Relaxed structures: amorphous Si60Al28B12 oxynitride with 18% N

A learned potential made each cell by melting and quenching, and DFT then relaxed it at 0 K.

A cell of the glass, with its volume free (Al10B5N11O50Si22), relaxed in r2SCAN+rVV10:
98
Lattice="10.6353 0 0 0 10.6353 0 0 0 10.6353" pbc="T T T"
O 8.929 2.077 0.285
B 8.979 8.33 0.259
O 5.481 8.479 0.315
N 7.747 4.523 0.388
O 1.561 6.704 0.604
O 6.342 2.213 0.693
Si 5.295 6.938 0.683
O 0.976 2.881 0.794
Si 5.109 1.223 0.919
Si 7.781 2.901 1.004
N 8.71 7.257 1.141
O 3.744 2.007 1.281
N 2.947 9.065 1.387
Si 7.886 5.817 1.46
O 3.948 6.531 1.643
Si 2.504 7.457 1.657
O 6.277 6.273 1.751
O 5.479 0.225 2.143
Si 0.749 3.259 2.304
O 10.485 4.637 2.359
O 8.026 2.873 2.647
Si 3.68 2.779 2.732
O 4.753 3.966 2.668
Al 9.116 7.891 2.837
O 9.989 9.364 2.861
O 2.205 3.388 3.025
N 8.242 5.526 3.102
Si 2.797 9.323 3.138
O 10.504 2.183 3.219
Al 4.638 5.564 3.208
N 2.149 7.643 3.308
B 9.701 5.268 3.372
O 10.263 6.625 3.645
O 1.635 10.387 3.609
Si 5.063 0.332 3.703
Si 9.127 2.79 3.826
B 7.432 6.511 3.828
O 4.112 1.669 3.854
O 7.725 7.811 3.898
N 4.191 9.551 4.137
Si 0.187 9.841 4.15
O 6.028 6.156 4.21
O 6.478 0.543 4.418
Si 0.979 7.171 4.435
O 9.739 4.244 4.57
O 3.637 5.518 4.667
O 8.519 2.087 5.119
N 0.5 8.508 5.254
O 9.917 10.501 5.345
O 1.235 5.865 5.405
Si 7.283 1.194 5.634
Si 2.704 5.155 5.924
Si 6.055 5.989 5.858
O 7.684 6.014 5.911
Al 4.353 8.99 5.895
Al 0.16 4.446 6.05
N 1.873 3.702 6.338
O 5.445 4.616 6.369
O 6.305 2.171 6.465
Si 10.144 9.217 6.465
O 5.432 7.312 6.604
O 2.885 8.407 6.584
O 7.705 10.586 6.595
O 5.139 10.182 6.844
O 9.079 8.007 6.978
B 2.513 2.64 7.09
Si 8.612 6.456 7.196
Si 5.41 3.23 7.271
O 3.14 5.927 7.303
O 3.877 2.729 7.365
N 9.81 5.266 7.363
O 1.811 1.543 7.563
Si 6.513 10.296 7.674
Si 2.824 7.445 7.857
N 0.071 9.908 7.874
O 7.417 6.281 8.389
Si 1.336 0.279 8.462
Al 5.706 7.346 8.463
O 6.546 8.859 8.54
O 1.429 7.335 8.644
O 6.07 3.641 8.661
B 10.2 4.778 8.676
O 6.845 0.577 8.931
O 10.434 3.476 8.871
O 3.977 7.915 8.953
O 2.52 10.122 9.189
Al 6.829 4.907 9.498
Al 9.823 10.006 9.51
O 0.317 0.781 9.737
O 10.308 5.702 9.725
O 5.517 6.131 9.898
Si 0.593 6.983 9.966
Al 6.622 9.86 10.126
Al 10.472 2.409 10.243
O 10.346 8.336 10.276
Al 3.676 9.457 10.311
O 4.913 0.126 10.371
N 8.366 9.522 10.52

A cell of the glass, with its volume free (Al11B4N11O52Si23), relaxed in r2SCAN+rVV10:
101
Lattice="10.6876 0 0 0 10.6876 0 0 0 10.6876" pbc="T T T"
O 7.421 5.002 0.066
O 7.124 9.14 0.094
N 7.776 0.996 0.328
O 1.953 3.591 0.28
B 0.175 9.208 0.447
O 9.578 9.561 0.424
Si 5.944 4.694 0.684
O 3.763 9.919 0.793
Si 2.468 0.182 0.905
Si 8.125 10.128 0.866
O 1.136 9.938 1.013
O 5.882 3.137 1.115
Si 3.928 8.33 1.115
O 1.613 5.836 1.211
O 9.605 5.809 1.396
Al 7.323 2.267 1.54
Si 1.95 4.282 1.747
O 5.372 8.218 1.822
O 7.844 7.487 1.935
N 5.747 5.596 2.123
O 2.447 1.111 2.198
O 8.598 3.162 2.192
O 2.831 7.952 2.252
O 10.594 7.952 2.35
O 0.84 3.335 2.536
Si 9.291 6.989 2.46
Si 6.343 7.129 2.477
O 7.999 10.091 2.507
O 3.298 4.221 2.598
Al 1.413 7.083 2.581
O 6.74 1.451 3.238
Al 9.885 3.065 3.24
Al 1.427 1.809 3.367
Al 4.725 4.809 3.409
O 10.402 1.318 3.725
O 1.098 5.847 3.74
Si 7.071 10.53 3.748
B 5.767 2.205 3.905
N 9.113 6.371 4.012
O 6.533 7.269 4.102
O 5.739 9.758 4.061
O 4.628 1.643 4.216
O 6.007 3.547 4.229
Si 10.5 5.611 4.693
N 10.089 3.961 4.831
O 2.173 2.109 4.894
O 4.607 5.495 4.979
Si 7.783 6.758 5.018
Al 9.869 0.313 5.146
O 8.019 10.607 5.127
O 3.229 10.355 5.197
Si 3.442 1.226 5.27
Al 4.545 9.241 5.284
O 10.488 9.441 5.621
O 3.757 7.765 5.727
Si 6.569 3.997 5.834
O 7.264 5.439 5.811
O 7.811 2.947 6.031
Si 9.46 3.138 6.15
N 0.14 6.561 6.13
N 8.314 7.94 6.079
Si 3.897 6.247 6.223
Si 9.991 8.1 6.402
N 10.101 1.582 6.496
N 2.604 5.081 6.558
Al 7.355 9.405 6.618
O 5.63 9.854 6.621
O 4.031 1.709 6.738
O 5.393 3.837 6.891
Al 3.68 3.546 7.152
Si 1.297 5.898 7.163
O 9.845 4.122 7.426
Al 4.995 0.417 7.745
O 4.448 6.341 7.793
Si 10.528 1.031 8.025
O 10.364 8.387 8.004
O 1.219 0.189 8.105
O 7.666 9.164 8.294
O 3.562 10.404 8.439
O 6.441 1.016 8.512
O 2.73 3.199 8.532
N 1.178 6.501 8.709
B 2.415 0.246 8.85
O 9.205 0.501 8.779
Si 9.656 3.583 8.931
B 0.36 7.684 8.912
O 0.249 2.453 9.085
O 8.263 2.832 9.098
Si 7.81 1.255 9.332
Si 4.769 6.521 9.383
O 6.193 7.234 9.379
Si 7.463 8.185 9.525
Si 1.923 2.599 9.739
O 8.701 7.126 9.85
O 9.909 4.774 9.919
N 2.32 1.022 10.108
O 4.931 5.049 10.124
O 0.637 8.112 10.273
Al 1.96 6.724 10.369
N 3.648 7.369 10.382
Si 8.829 5.729 10.679

A cell of the glass, with its volume free (Al11B5N12O52Si23), relaxed in r2SCAN+rVV10:
103
Lattice="10.8943 0 0 0 10.8943 0 0 0 10.8943" pbc="T T T"
N 8.116 1.44 0.035
O 3.501 2.651 0.346
O 10.137 8.603 0.36
N 5.223 0.498 0.463
O 8.301 6.365 0.479
Si 7.684 2.97 0.625
O 0.633 2.297 0.737
O 7.761 9.682 0.698
Al 10.624 3.83 0.874
O 5.781 7.397 0.92
O 1.105 7.145 1.019
Al 7.057 0.329 1.064
Si 4.693 2.009 1.194
N 6.23 2.785 1.476
N 8.984 3.467 1.636
Al 7.337 7.099 1.741
O 10.255 0.047 1.902
O 0.599 4.751 2.043
Al 10.285 9.265 2.099
Al 0.494 1.283 2.213
Si 1.192 6.182 2.346
O 8.921 8.165 2.545
O 2.159 1.125 2.692
O 2.766 6.177 2.672
O 6.907 0.533 2.782
N 4.499 1.893 2.953
Si 6.287 2.009 3.056
O 7.258 6.035 3.14
O 0.718 9.043 3.171
Si 9.092 3.288 3.287
B 3.091 1.876 3.393
O 6.96 8.701 3.496
O 10.586 2.393 3.602
O 4.384 8.031 3.618
B 8.301 8.504 3.715
Si 3.785 6.5 3.85
N 0.421 6.749 3.801
O 4.867 5.306 3.864
N 7.598 2.757 3.985
O 9.513 4.655 4.083
B 0.801 8.135 4.14
O 2.581 2.69 4.386
Si 6.355 5.693 4.423
Si 5.69 8.421 4.484
Al 0.946 2.844 4.839
Si 10.478 5.683 4.819
O 9.04 8.583 4.868
O 3.128 6.591 5.344
O 6.083 7.068 5.269
O 1.327 8.5 5.373
O 0.804 4.584 5.475
O 5.592 9.646 5.52
Si 7.447 3.192 5.626
O 6.832 4.696 5.593
O 9.798 6.365 6.101
O 6.377 2.159 6.288
Si 2.343 7.64 6.29
O 8.851 3.223 6.396
Si 8.814 8.923 6.447
O 8.15 10.432 6.367
O 0.557 2.219 6.535
O 3.024 1.306 6.787
Si 6.618 9.851 6.761
Si 1.475 4.893 7.024
O 1.388 6.551 7.149
N 7.369 8.307 7.164
O 2.852 4.174 7.29
O 3.144 8.458 7.384
Si 1.585 1.266 7.466
Al 10.109 3.06 7.518
O 10.132 8.612 7.483
O 0.797 10.783 7.633
Si 6.264 1.557 7.803
Al 3.572 2.655 7.799
Al 10.343 6.499 7.754
O 5.879 10.848 7.771
N 0.094 4.643 8.028
O 7.756 1.554 8.371
O 5.102 2.401 8.518
O 8.416 6.044 8.627
Si 7.352 7.385 8.568
Si 0.026 9.757 8.592
O 2.067 2.06 8.875
O 10.114 2.145 8.97
Al 3.003 8.477 9.127
O 5.949 6.989 9.203
N 9.604 10.484 9.444
Si 8.904 1.202 9.479
B 0.253 4.906 9.515
O 0.073 6.562 9.504
N 1.198 8.906 9.523
O 8.213 8.271 9.568
O 3.487 7.01 10.037
N 4.506 9.233 10.012
Si 8.423 5.33 10.192
O 7.443 4.067 10.286
O 1.293 4.392 10.258
O 9.916 4.604 10.271
Si 4.971 7.564 10.437
Al 1.945 2.775 10.532
Si 8.845 9.371 10.489
Si 0.521 7.747 10.563
B 4.805 10.345 10.675

A cell of the glass, with its volume free (Al11B4N11O52Si23), relaxed in r2SCAN+rVV10:
101
Lattice="10.6993 0 0 0 10.6993 0 0 0 10.6993" pbc="T T T"
O 9.514 2.815 0.089
Si 7.565 7.342 0.101
O 2.989 6.294 0.184
Al 1.32 6.605 0.17
O 1.174 8.38 0.329
Al 1.184 1.396 0.415
Si 4.337 0.566 0.564
O 2.593 0.258 0.682
Si 4.002 5.367 0.968
O 6.632 8.342 1.025
O 0.132 0.081 1.147
N 6.925 2.797 1.122
O 8.617 6.608 1.121
O 0.417 5.73 1.282
O 8.547 10.073 1.344
Si 8.571 2.883 1.438
Al 1.581 9.643 1.444
O 5.862 0.186 1.5
B 9.503 0.286 1.628
O 1.556 2.471 1.693
Si 7.015 9.709 1.76
O 3.417 4.2 1.875
O 4.137 1.692 2.006
Si 9.709 5.728 2.012
O 4.898 6.213 2.008
O 9.076 4.236 2.131
N 9.201 1.529 2.336
Al 5.919 1.913 2.393
Si 2.925 2.788 2.465
O 2.202 9.068 2.909
O 6.993 5.401 3.261
O 7.073 9.589 3.364
Si 5.549 6.07 3.471
N 9.825 6.026 3.733
O 4.531 9.863 3.813
O 10.064 10.288 3.839
Si 9.716 1.201 3.929
N 6.026 2.54 4.09
O 3.072 2.862 4.064
O 5.63 7.524 4.117
Si 8.304 5.392 4.259
Si 5.851 9.101 4.301
Si 3.025 9.382 4.265
O 0.4 1.897 4.468
O 4.567 5.264 4.598
O 2.459 0.087 4.871
O 8.455 1.362 4.925
Al 4.547 3.344 4.873
O 8.379 3.898 4.862
O 0.407 8.141 4.973
Si 7.407 2.591 5.054
O 1.759 5.88 5.124
Si 0.247 6.503 5.062
O 7.793 6.552 5.279
O 3.271 8.129 5.281
Si 10.242 9.471 5.267
Si 1.3 1.01 5.521
Al 3.372 6.388 5.573
O 8.803 8.999 5.776
O 6.216 9.441 5.829
N 0.228 10.632 6.294
O 10.244 6.172 6.503
O 6.99 2.595 6.629
B 7.603 6.409 6.592
N 4.627 3.072 6.741
Si 7.502 9.002 6.683
N 1.952 1.834 6.898
O 7.51 5.147 7.076
B 5.951 3.096 7.335
O 7.317 7.513 7.338
Si 3.586 2.029 7.549
N 4.394 6.239 7.464
B 4.537 7.527 7.721
O 4.255 0.59 7.866
O 7.717 9.989 7.929
Al 0.874 0.067 7.974
O 4.727 8.744 8.03
O 0.781 4.198 8.128
Al 10.542 5.647 8.134
O 8.917 2.798 8.216
Si 1.414 2.787 8.278
Si 8.056 4.212 8.297
N 2.203 9.673 8.579
N 6.374 3.727 8.673
O 10.336 9.555 8.726
Si 3.835 9.967 8.731
O 2.929 2.787 8.891
Al 5.482 5.457 8.941
O 9.076 5.221 9.027
O 0.753 6.802 9.147
Si 8.757 9.767 9.136
N 0.533 1.59 9.252
Al 0.994 8.544 9.268
Si 9.529 1.955 9.438
O 8.75 0.573 9.763
O 6.59 6.477 9.855
O 8.443 8.414 9.92
O 4.487 9.968 10.225
O 4.784 1.769 10.304
Al 5.837 3.109 10.396
O 4.852 4.646 10.461

A cell of the glass, with its volume free (Al10B5N11O50Si22), relaxed in r2SCAN+rVV10:
98
Lattice="10.7554 0 0 0 10.7554 0 0 0 10.7554" pbc="T T T"
O 2.161 7.697 0.017
O 2.527 10.454 0.169
Si 5.944 10.717 0.296
Al 7.875 4.101 0.423
O 0.884 2.411 0.453
Al 8.904 9.887 0.495
N 7.545 0.3 0.566
O 5.127 1.412 0.559
Al 1.251 0.724 0.806
Si 10.144 2.834 0.816
Si 10.165 5.991 1.051
Si 5.641 2.795 1.158
O 9.719 4.416 1.262
O 3.337 5.418 1.254
O 5.303 9.65 1.409
Si 1.584 7.667 1.6
O 0.446 8.785 1.572
O 7.182 2.897 1.683
O 0.889 6.195 1.664
O 9.171 6.847 1.943
O 9.495 1.98 1.974
Al 8.031 0.998 2.184
O 4.61 3.394 2.236
O 9.29 10.194 2.283
O 1.07 0.395 2.482
Si 3.859 4.788 2.609
O 2.732 7.899 2.625
O 7.226 8.415 2.735
Si 0.086 9.925 2.727
Si 6.015 9.472 2.862
Si 8.184 7.195 3.148
N 6.648 0.246 3.391
O 7.261 5.909 3.395
O 2.424 4.294 3.471
N 4.633 5.804 3.691
Al 3.722 7.418 3.922
O 4.959 8.787 4.002
O 0.33 9.211 4.133
B 1.689 4.652 4.429
O 9.113 7.448 4.433
Si 6.115 5.834 4.561
Si 6.09 0.626 4.911
O 4.439 0.899 4.979
Si 10.033 8.553 5.189
O 2.708 7.069 5.304
O 6.707 4.538 5.372
N 0.947 5.074 5.471
O 7.03 1.767 5.614
N 6.08 7.01 5.782
N 9.076 9.772 5.758
O 0.355 2.769 5.891
Al 5.258 8.618 5.923
Si 3.522 0.164 6.127
O 6.139 10.18 6.105
O 1.961 0.581 6.162
Si 1.446 6.657 6.181
O 0.222 7.693 6.204
O 3.696 9.364 6.304
B 0.364 4.076 6.405
O 5.129 3.172 6.729
Si 6.605 3.902 6.816
Si 1.163 1.781 6.925
B 7.673 1.809 6.853
Si 8.835 10.251 7.241
O 2.469 2.707 7.383
N 7.994 3.099 7.39
O 4.335 0.889 7.549
Al 6.616 6.856 7.512
N 7.77 0.676 7.745
Si 4.023 2.536 7.699
O 1.715 6.181 7.709
N 0.068 4.304 7.784
O 5.656 8.329 7.898
Al 6.078 10.746 7.863
N 0.045 1.327 8.141
O 6.193 5.038 8.067
O 8.12 6.992 8.331
Al 9.626 2.962 8.427
B 1.06 5.173 8.45
O 9.601 9.639 8.507
O 1.381 9.617 8.819
B 5.012 8.957 8.987
Si 0.075 10.584 8.996
O 4.324 3.26 9.095
O 3.747 8.58 9.227
Si 5.212 4.6 9.386
N 5.643 10.112 9.489
O 4.347 5.891 9.612
O 1.532 5.005 9.71
Si 8.521 6.967 9.897
Si 2.461 9.184 9.958
O 9.127 3.025 10.189
O 10.076 6.481 10.261
Al 2.806 5.927 10.443
O 7.695 5.726 10.59
O 8.366 8.399 10.585
O 10.512 10.745 10.609
O 6.031 3.912 10.658

A cell of the glass, with its volume free (Al11B4N11O52Si23), relaxed in r2SCAN+rVV10:
101
Lattice="11.1064 0 0 0 11.1064 0 0 0 11.1064" pbc="T T T"
O 7.569 4.251 0.005
N 5.995 0.274 0.065
O 9.778 2.512 0.223
Si 6.475 5.591 0.218
Si 9.281 8.496 0.24
B 0.305 10.316 0.342
O 4.196 2.306 0.441
O 8.04 9.534 0.421
N 0.321 0.604 0.726
N 3.287 10.72 0.721
Si 4.514 0.76 0.776
Al 9.087 3.912 0.808
B 1.818 4.919 0.961
O 10.615 9.308 0.999
Si 6.768 10.25 1.116
O 9.229 7.194 1.177
N 6.56 6.492 1.624
Al 5.044 7.515 1.556
O 5.694 9.154 1.643
N 2.055 4.704 2.279
O 3.729 6.588 2.312
N 7.33 0.131 2.48
O 4.706 0.652 2.475
Si 0.399 0.791 2.466
O 8.972 3.973 2.502
Al 8.055 7.163 2.498
Al 3.267 10.55 2.609
O 0.388 2.444 2.74
Al 10.476 9.056 2.783
B 2.778 5.923 2.917
O 1.784 0.203 3.041
O 8.689 8.905 3.035
N 10.302 10.89 3.118
Si 6.121 1.042 3.327
Si 8.663 10.591 3.347
Si 1.096 3.732 3.367
O 0.141 7.695 3.445
N 6.1 2.713 3.524
O 10.99 4.904 3.737
O 8.651 6.204 3.839
O 3.746 9.376 3.804
Si 9.162 4.698 3.917
N 2.209 6.215 4.209
Si 0.537 6.423 4.291
B 5.259 2.899 4.501
O 1.933 3.386 4.675
O 6.279 8.987 4.682
O 5.925 0.413 4.823
O 8.385 10.707 4.929
Si 4.673 8.831 5.004
O 4.518 7.206 5.194
O 8.975 3.963 5.32
Si 6.901 10.33 5.388
O 4.396 2.951 5.46
Si 3.153 6.468 5.605
O 0.049 6.3 5.792
Si 2.914 3.482 5.973
O 3.269 5.025 6.34
O 4.435 9.598 6.444
O 2.37 7.459 6.59
Al 9.036 3.453 7.026
O 6.902 10.178 6.963
O 2.272 2.643 7.141
O 9.162 1.757 7.238
Si 10.621 5.963 7.255
O 10.465 4.387 7.633
O 9.542 7.049 7.625
Si 5.479 9.884 7.696
O 9.511 10.173 7.686
Si 1.807 7.408 8.095
O 0.746 8.558 8.196
Al 10.091 8.653 8.248
Si 9.199 0.52 8.272
O 8.006 4.226 8.268
O 0.849 6.016 8.329
O 5.272 0.169 8.526
O 5.665 8.587 8.625
Al 2.252 2.397 8.853
O 3.123 6.923 8.971
O 7.834 0.614 9.186
O 3.281 9.556 9.284
O 10.401 0.764 9.375
O 3.418 3.591 9.379
O 2.396 0.869 9.561
Si 6.31 0.871 9.578
O 5.885 2.453 9.583
Al 0.315 4.698 9.569
Si 8.212 5.002 9.625
Al 4.286 8.229 9.551
O 0.709 2.913 9.749
O 9.669 8.331 9.869
O 7.259 6.272 9.975
Si 4.706 3.292 10.328
O 9.771 4.96 10.296
Si 2.551 10.559 10.286
Al 3.49 5.813 10.378
O 1.109 9.802 10.531
Si 10.9 1.686 10.574
N 5.005 4.869 10.847
N 1.687 5.287 10.825
O 4.284 7.373 11.055
